Relaxed surfaces of RhNiPb3 (Pnma)

Miller indices refer to the conventional cell with roughly a = 13.3 Å, b = 4.4 Å, c = 7.6 Å. A slab's termination, or an adsorbate's site, needn't be the most stable one. Unless it was free, the lattice is the bulk crystal's, which may come from another functional.

A (100) slab (4 Ni, 12 Pb and 4 Rh atoms), relaxed in RPBE:
20
Lattice="4.4609 0 0 0 7.6981 0 0 0 26.1795" pbc="T T F"
Pb 1.115 0.6 7.32
Pb 3.346 4.491 7.307
Ni 3.346 7.045 8.343
Rh 1.115 3.197 8.375
Pb 3.346 1.887 9.649
Pb 1.115 5.797 9.652
Ni 1.115 3.207 10.963
Rh 3.346 7.049 10.996
Pb 3.346 4.413 12.031
Pb 1.115 0.707 12.121
Pb 1.115 3.285 14.148
Pb 3.346 6.992 14.058
Rh 1.115 0.649 15.184
Ni 3.346 4.491 15.217
Pb 3.346 1.901 16.528
Pb 1.115 5.811 16.531
Ni 1.115 0.653 17.836
Rh 3.346 4.501 17.804
Pb 1.115 3.207 18.873
Pb 3.346 7.099 18.859

A (100) slab with H added as an adsorbate (1 H, 8 Ni, 24 Pb and 8 Rh atoms), relaxed in RPBE with the first 28 atoms held:
41
Lattice="4.4609 7.6981 0 -4.4609 7.6981 0 0 0 26.1795" pbc="T T F"
Pb -1.115 4.491 6.057
Pb -3.346 8.298 6.07
Pb 1.115 8.298 6.07
Pb -1.115 12.189 6.057
Rh 1.115 3.197 7.125
Ni -1.115 7.045 7.093
Ni 3.346 7.045 7.093
Rh 1.115 10.895 7.125
Pb -3.346 5.797 8.402
Pb 1.115 5.797 8.402
Pb -1.115 9.585 8.399
Pb 3.346 9.585 8.399
Ni 1.115 3.207 9.713
Rh -1.115 7.049 9.746
Rh 3.346 7.049 9.746
Ni 1.115 10.905 9.713
Pb -1.115 4.413 10.781
Pb -1.115 12.111 10.781
Pb -3.346 8.405 10.871
Pb 1.115 8.405 10.871
Pb -1.115 6.992 12.808
Pb 3.346 6.992 12.808
Pb 1.115 3.285 12.898
Pb 1.115 10.983 12.898
Rh -3.346 8.348 13.934
Rh 1.115 8.348 13.934
Ni -1.115 4.491 13.967
Ni -1.115 12.19 13.967
Pb 1.115 5.799 15.243
Pb -1.08 1.875 15.291
Pb -3.345 5.849 15.303
Pb -1.15 9.574 15.291
Rh -1.137 4.488 16.546
Rh -1.092 12.187 16.546
Ni -3.345 8.328 16.646
Ni 1.115 8.387 16.56
Pb 1.115 10.905 17.641
Pb 1.116 3.319 17.668
Pb -0.989 7.04 17.678
Pb 3.219 7.041 17.678
H -3.341 8.194 18.155
